Relaxed structures: P63mc BeO(11-20) on Pn-3m Ag2O(110)

3 cells of BeO(11-20) on 2 of Ag2O(110), with [1-100] along [001]; the film is strained by +2.1% and +1.5% in the plane and −0.6% along its normal. The learned potential PET-MAD placed the film on the substrate, for up to three pairs of terminations. DFT then relaxed up to 6 Å on each side of the interface, with the rest of the substrate held and the rest of the film rigid, and the same atoms of each slab alone.

The strained slab of P63mc BeO(11-20) alone (72 Be and 72 O atoms), relaxed in r2SCAN+rVV10:
144
Lattice="4.7286 0 0 0 13.3744 0 0 0 28" pbc="T T F"
O 3.073 1.251 6.706
O 1.595 3.48 6.706
O 3.073 5.709 6.706
O 1.595 7.938 6.706
O 3.073 10.167 6.706
O 1.595 12.396 6.706
Be 1.723 0.534 6.876
Be 2.944 2.763 6.876
Be 1.723 4.992 6.876
Be 2.944 7.222 6.876
Be 1.723 9.451 6.876
Be 2.944 11.68 6.876
Be 3.925 0.658 7.932
Be 0.742 2.887 7.932
Be 3.925 5.116 7.932
Be 0.742 7.346 7.932
Be 3.925 9.575 7.932
Be 0.742 11.804 7.932
O 0.75 1.204 7.965
O 3.918 3.433 7.965
O 0.75 5.662 7.965
O 3.918 7.891 7.965
O 0.75 10.12 7.965
O 3.918 12.349 7.965
Be 1.548 0.652 9.342
O 3.118 1.201 9.33
Be 3.12 2.881 9.342
O 1.549 3.431 9.33
Be 1.548 5.11 9.342
O 3.118 5.66 9.33
Be 3.12 7.339 9.342
O 1.549 7.889 9.33
Be 1.548 9.569 9.342
O 3.118 10.118 9.33
Be 3.12 11.797 9.342
O 1.549 12.347 9.33
Be 3.91 0.654 10.655
O 0.749 1.204 10.659
Be 0.758 2.883 10.655
O 3.918 3.433 10.659
Be 3.91 5.112 10.655
O 0.749 5.662 10.659
Be 0.758 7.341 10.655
O 3.918 7.891 10.659
Be 3.91 9.57 10.655
O 0.749 10.12 10.659
Be 0.758 11.799 10.655
O 3.918 12.349 10.659
Be 1.548 0.653 11.992
O 3.116 1.202 11.992
Be 3.123 2.882 11.992
O 1.551 3.431 11.992
Be 1.548 5.111 11.992
O 3.116 5.661 11.992
Be 3.123 7.34 11.992
O 1.551 7.889 11.992
Be 1.548 9.569 11.992
O 3.116 10.119 11.992
Be 3.123 11.798 11.992
O 1.551 12.348 11.992
Be 3.912 0.653 13.329
O 0.751 1.202 13.329
Be 0.758 2.882 13.329
O 3.915 3.431 13.329
Be 3.912 5.111 13.329
O 0.751 5.661 13.329
Be 0.758 7.34 13.329
O 3.915 7.889 13.329
Be 3.912 9.569 13.329
O 0.751 10.119 13.329
Be 0.758 11.798 13.329
O 3.915 12.348 13.329
Be 1.548 0.653 14.666
O 3.116 1.202 14.666
Be 3.123 2.882 14.666
O 1.551 3.431 14.666
Be 1.548 5.111 14.666
O 3.116 5.661 14.666
Be 3.123 7.34 14.666
O 1.551 7.889 14.666
Be 1.548 9.569 14.666
O 3.116 10.119 14.666
Be 3.123 11.798 14.666
O 1.551 12.348 14.666
Be 3.912 0.653 16.003
O 0.751 1.202 16.003
Be 0.758 2.882 16.003
O 3.915 3.431 16.003
Be 3.912 5.111 16.003
O 0.751 5.661 16.003
Be 0.758 7.34 16.003
O 3.915 7.889 16.003
Be 3.912 9.569 16.003
O 0.751 10.119 16.003
Be 0.758 11.798 16.003
O 3.915 12.348 16.003
Be 1.548 0.653 17.34
O 3.116 1.202 17.34
Be 3.123 2.882 17.34
O 1.551 3.431 17.34
Be 1.548 5.111 17.34
O 3.116 5.661 17.34
Be 3.123 7.34 17.34
O 1.551 7.889 17.34
Be 1.548 9.569 17.34
O 3.116 10.119 17.34
Be 3.123 11.798 17.34
O 1.551 12.348 17.34
Be 3.915 0.649 18.65
O 0.754 1.203 18.665
Be 0.753 2.879 18.651
O 3.913 3.43 18.666
Be 3.915 5.107 18.65
O 0.754 5.661 18.665
Be 0.753 7.337 18.651
O 3.913 7.888 18.666
Be 3.915 9.565 18.65
O 0.754 10.119 18.665
Be 0.753 11.796 18.651
O 3.913 12.346 18.666
O 3.113 1.207 20.024
O 1.553 3.436 20.026
O 3.113 5.665 20.024
O 1.553 7.894 20.026
O 3.113 10.123 20.024
O 1.553 12.352 20.026
Be 1.561 0.659 20.053
Be 3.106 2.887 20.055
Be 1.561 5.117 20.053
Be 3.106 7.345 20.055
Be 1.561 9.575 20.053
Be 3.106 11.803 20.055
Be 4.089 0.538 21.109
Be 0.58 2.767 21.112
Be 4.089 4.997 21.109
Be 0.58 7.225 21.112
Be 4.089 9.455 21.109
Be 0.58 11.684 21.112
O 0.712 1.254 21.287
O 3.958 3.483 21.285
O 0.712 5.712 21.287
O 3.958 7.941 21.285
O 0.712 10.17 21.287
O 3.958 12.399 21.285
